Relaxed surfaces of RuIr3O8 (Immm)

Miller indices refer to the conventional cell with roughly a = 6.4 Å, b = 6.4 Å, c = 6.4 Å. A slab's termination, or an adsorbate's site, needn't be the most stable one. Unless it was free, the lattice is the bulk crystal's, which may come from another functional.

A (011) slab (9 Ir, 24 O and 3 Ru atoms, net moment 2 μB), relaxed in r2SCAN with the first 16 atoms held:
36
Lattice="5.4819 0 0 -1.8607 5.1565 0 0 0 27.3587" pbc="T T F"
O 2.938 1.786 11.174
O -0.735 4.366 11.176
O 0.195 1.783 11.696
O 2.01 4.368 11.696
Ru 5.477 0.003 12.556
Ir 1.806 2.581 12.556
O 1.602 0.795 13.417
O 3.417 3.38 13.417
O 4.347 0.797 13.937
O 0.674 3.376 13.939
Ir 2.739 0.009 14.8
Ir 4.543 2.578 14.8
O 2.934 1.789 15.662
O -0.736 4.366 15.66
O 0.197 1.792 16.182
O 2.003 4.363 16.182
O 0.353 1.72 7.141
O 2.123 4.241 7.141
Ru 1.732 2.633 8.028
Ir 5.462 0.014 8.085
O 1.666 0.776 8.874
O 3.457 3.326 8.874
O 4.368 0.782 9.465
O 0.696 3.361 9.467
Ir -0.929 2.582 10.308
Ir 0.877 5.154 10.308
Ir 5.476 0.004 17.051
Ru 1.803 2.584 17.059
O 1.635 0.787 17.879
O 3.436 3.352 17.879
O 4.385 0.77 18.479
O 0.718 3.346 18.47
Ir 2.696 0.028 19.292
Ir 4.51 2.611 19.292
O 3.063 1.699 20.229
O -0.614 4.281 20.229

A (112) slab (12 Ir, 32 O and 4 Ru atoms, net moment 1.2 μB), relaxed in r2SCAN with the first 18 atoms held:
48
Lattice="5.4819 0 0 0.0479 8.9402 0 0 0 24.6243" pbc="T T F"
Ir 0.93 5.601 10.599
O 4.799 6.724 10.943
O 1.609 1.991 11.095
Ru 1.808 0.02 11.244
O 2.055 6.989 11.393
O 4.348 2.256 11.545
Ir 2.734 3.379 11.888
O 1.126 4.494 12.239
O 3.462 8.707 12.385
Ir 3.667 6.73 12.538
O 3.871 4.752 12.69
O 0.678 0.026 12.836
Ir 4.551 1.141 13.187
O 2.938 2.263 13.53
O 5.278 6.471 13.683
Ru 5.477 4.5 13.831
O 0.195 2.529 13.98
O 2.535 6.736 14.132
O 1.804 8.59 7.181
O 2.29 4.821 7.404
Ir 1.938 6.749 7.483
O 4.329 0.045 7.713
Ir 2.672 1.056 8.073
O 1.157 2.14 8.365
O 3.594 6.446 8.444
Ru 3.622 4.477 8.709
O 3.868 2.522 8.752
O 0.662 6.642 8.899
Ir 4.603 7.884 9.282
O 2.965 0.009 9.693
O 5.311 4.215 9.758
Ir 0.034 2.246 9.896
O 0.215 0.277 10.101
O 2.542 4.496 10.248
Ir 0.935 7.813 14.497
O 4.786 0.057 14.852
O 1.632 4.236 14.952
Ir 1.744 2.265 15.17
O 1.955 0.276 15.318
O 4.413 4.615 15.45
Ir 2.732 5.655 15.814
O 1.106 6.699 16.091
Ru 3.644 8.854 16.295
O 3.27 1.905 16.441
O 3.73 7.069 16.582
O 0.573 2.378 16.687
Ir 4.448 3.315 16.874
O 3.016 4.514 17.362

A (121) slab (12 Ir, 32 O and 4 Ru atoms, net moment 2.4 μB), relaxed in r2SCAN with the first 18 atoms held:
48
Lattice="5.4819 0 0 -0.0524 8.943 0 0 0 24.6178" pbc="T T F"
Ir 1.806 6.734 10.594
O 3.417 7.857 10.937
O 1.126 3.125 11.091
Ir 0.93 1.151 11.238
O 0.674 8.115 11.391
O 3.871 3.388 11.54
Ru -0.005 4.504 11.887
O 1.602 5.62 12.234
O 4.799 0.892 12.383
Ir 4.543 7.856 12.536
O 4.347 5.883 12.683
O 2.055 1.151 12.837
Ir 3.667 2.273 13.181
O 5.278 3.396 13.524
O 2.934 7.607 13.678
Ir 2.739 5.634 13.825
O 2.535 3.655 13.978
O 0.197 7.87 14.127
O 0.979 0.785 7.186
O 0.502 5.962 7.409
Ir 0.816 7.884 7.484
O 3.882 1.171 7.728
Ir 0.06 2.182 8.077
O 1.578 3.273 8.372
O 4.616 7.583 8.418
Ir 4.578 5.621 8.685
O 4.345 3.646 8.768
O 2.055 7.807 8.918
Ru 3.664 0.071 9.263
O 5.254 1.118 9.684
O 2.907 5.34 9.758
Ir 2.705 3.375 9.902
O 2.525 1.404 10.094
O 0.185 5.627 10.263
Ru 1.788 8.934 14.518
O 3.399 1.201 14.857
O 1.092 5.383 14.936
Ir 0.968 3.411 15.161
O 0.826 1.429 15.375
O 3.821 5.694 15.429
Ir -0.012 6.79 15.795
O 1.61 7.829 16.084
Ir 4.637 1.04 16.293
O 4.918 3.063 16.381
O 2.177 3.61 16.646
O 4.47 8.181 16.599
Ru 3.769 4.46 16.93
O 5.135 5.643 17.38

A (013) slab (18 Ir, 48 O and 6 Ru atoms, net moment 1.9 μB), relaxed in r2SCAN with the first 32 atoms held:
72
Lattice="6.301 0 0 -3.1505 10.029 0 0 0 27.0002" pbc="T T F"
O 0 1.386 11.227
O 3.15 1.387 11.224
Ir 0 8.021 11.378
Ru 3.15 8.021 11.378
O 0 4.626 11.533
O 3.15 4.627 11.53
O -1.58 9.175 11.763
O 1.58 9.175 11.763
Ir 1.581 1 12.382
Ir 4.72 1 12.382
O 1.571 2.855 13
O 4.73 2.855 13
O 0 7.402 13.233
O 3.15 7.403 13.23
Ru 0 4.009 13.385
Ir 3.15 4.009 13.385
O 0 0.615 13.537
O 3.15 0.614 13.54
O -1.571 5.162 13.77
O 1.571 5.162 13.77
Ir -1.581 7.017 14.388
Ir 1.581 7.017 14.388
O -1.571 8.871 15.007
O 1.571 8.871 15.007
O 0 3.391 15.237
O 3.15 3.39 15.24
Ru 0 10.025 15.392
Ir 3.15 10.025 15.392
O 0 6.632 15.543
O 3.15 6.631 15.546
O 1.58 1.15 15.777
O 4.721 1.15 15.777
O 0 9.132 7.229
O 3.15 9.148 7.23
Ir -1.579 9.056 8.366
Ir 1.579 9.056 8.366
O 1.584 0.928 8.794
O 4.717 0.928 8.794
O 0 5.392 9.235
O 3.15 5.396 9.237
Ir 0 1.998 9.401
Ru 3.15 1.986 9.44
O 0 8.652 9.542
O 3.15 8.655 9.556
O 1.584 3.171 9.749
O 4.717 3.171 9.749
Ir -1.571 5.024 10.352
Ir 1.571 5.024 10.352
O -1.579 6.865 10.992
O 1.579 6.865 10.992
Ir 1.57 3.007 16.402
Ir 4.731 3.007 16.402
O 1.583 4.848 17.084
O 4.718 4.848 17.084
O 0 9.402 17.23
O 3.15 9.391 17.243
Ru 3.15 6.044 17.334
Ir 0 6.03 17.366
O 0 2.622 17.557
O 3.15 2.638 17.562
O -1.582 7.159 17.805
O 1.582 7.159 17.805
Ir -1.572 9.008 18.422
Ir 1.572 9.008 18.422
O 1.56 0.822 19.016
O 4.741 0.822 19.016
Ir 3.15 1.993 19.368
Ru 0 2.071 19.386
O 3.15 8.638 19.531
O 0 8.652 19.534
O 1.54 2.989 19.962
O 4.761 2.989 19.962

A (031) slab (18 Ir, 48 O and 6 Ru atoms, net moment 6.4 μB), relaxed in r2SCAN with the first 32 atoms held:
72
Lattice="6.301 0 0 -3.1505 10.034 0 0 0 26.9915" pbc="T T F"
O -1.571 9.646 11.222
O 1.571 9.646 11.222
Ir 1.581 3.007 11.373
Ir 4.72 3.007 11.373
O -1.58 6.402 11.524
O 1.58 6.402 11.524
O 3.15 1.849 11.758
O 0 1.852 11.757
Ru 0 10.03 12.375
Ir 3.15 10.03 12.375
O 0 8.178 12.993
O 3.15 8.175 12.994
O 1.571 3.625 13.227
O 4.73 3.625 13.227
Ir -1.57 7.02 13.378
Ir 1.57 7.02 13.378
O 1.58 0.381 13.529
O 4.721 0.381 13.529
O 0 5.861 13.764
O 3.15 5.864 13.763
Ru 0 4.009 14.381
Ir 3.15 4.009 14.381
O 0 2.157 14.998
O 3.15 2.154 14.999
O -1.58 7.638 15.233
O 1.58 7.638 15.233
Ir 1.57 0.999 15.384
Ir 4.731 0.999 15.384
O 1.571 4.393 15.535
O 4.73 4.393 15.535
O 0 9.877 15.769
O 3.15 9.874 15.77
O 1.538 1.869 7.236
O 4.763 1.869 7.236
Ru 0 1.953 8.297
Ir 3.15 1.988 8.392
O 3.15 0.071 8.745
O 0 0.081 8.794
O -1.616 5.651 9.245
O 1.616 5.651 9.245
Ir -1.575 9.049 9.392
Ir 1.575 9.049 9.392
O 1.557 2.393 9.535
O 4.744 2.393 9.535
O 0 7.866 9.731
O 3.15 7.866 9.682
Ru 3.15 5.991 10.267
Ir 0 6.021 10.37
O 3.15 4.143 10.966
O 0 4.167 10.987
Ir 0 8.017 16.391
Ru 3.15 8.017 16.394
O 0 6.173 17.066
O 3.15 6.184 17.077
O 1.595 1.612 17.233
O 4.706 1.612 17.233
Ir 1.579 4.986 17.357
Ir 4.722 4.986 17.357
O -1.585 8.429 17.531
O 1.585 8.429 17.531
O 0 3.853 17.819
O 3.15 3.894 17.872
Ir 0 1.973 18.392
Ru 3.15 2.004 18.507
O 0 0.13 19.024
O 3.15 0.134 19.092
Ir -1.571 8.958 19.372
Ir 1.571 8.958 19.372
O 1.608 2.337 19.515
O 4.693 2.337 19.515
O 0 7.943 19.935
O 3.15 7.956 19.92

A (011) slab (18 Ir, 48 O and 6 Ru atoms, net moment 1.9 μB), relaxed in r2SCAN:
72
Lattice="6.301 0 0 0 8.9724 0 0 0 27.8786" pbc="T T F"
Ru 0 4.316 7.54
Ir 0 8.77 7.627
O 1.576 7.971 7.929
O 4.725 7.971 7.929
O 1.545 3.532 7.962
O 4.756 3.532 7.962
O 0 1.484 8.493
O 0 5.883 8.549
O 3.15 1.408 8.61
O 3.15 5.867 8.615
Ir 1.622 2.262 9.438
Ir 4.679 2.262 9.438
Ir 1.618 6.719 9.444
Ir 4.683 6.719 9.444
O 0 3.119 10.304
O 3.15 3.124 10.324
O 0 7.594 10.314
O 3.15 7.602 10.315
O 1.574 0.873 10.83
O 4.727 0.873 10.83
O 1.585 5.352 10.851
O 4.716 5.352 10.851
Ir 3.15 0.007 11.694
Ir 0 4.489 11.696
Ru 3.15 4.492 11.708
Ru 0 8.969 11.674
O 1.575 3.626 12.559
O 4.726 3.626 12.559
O 1.567 8.119 12.553
O 4.734 8.119 12.553
O 0 1.379 13.075
O 3.15 1.384 13.076
O 0 5.875 13.085
O 3.15 5.875 13.081
Ir 1.569 2.245 13.937
Ir 4.732 2.245 13.937
Ir 1.581 6.741 13.942
Ir 4.72 6.741 13.942
O 0 3.111 14.797
O 3.15 3.112 14.794
O 0 7.602 14.803
O 3.15 7.607 14.804
O 1.583 0.867 15.326
O 4.718 0.867 15.326
O 1.576 5.36 15.32
O 4.725 5.36 15.32
Ir 0 0.007 16.185
Ru 3.15 0.017 16.204
Ru 0 4.494 16.171
Ir 3.15 4.498 16.183
O 1.565 3.634 17.027
O 4.736 3.634 17.027
O 1.577 8.113 17.048
O 4.724 8.113 17.048
O 0 1.384 17.563
O 3.15 1.392 17.564
O 0 5.863 17.555
O 3.15 5.867 17.575
Ir 1.532 2.267 18.434
Ir 4.769 2.267 18.434
Ir 1.529 6.725 18.441
Ir 4.772 6.725 18.441
O 0 3.12 19.264
O 3.15 3.103 19.33
O 0 7.579 19.269
O 3.15 7.503 19.386
O 1.575 1.015 19.95
O 4.726 1.015 19.95
O 1.605 5.454 19.917
O 4.696 5.454 19.917
Ir 3.15 0.216 20.251
Ru 3.15 4.67 20.338
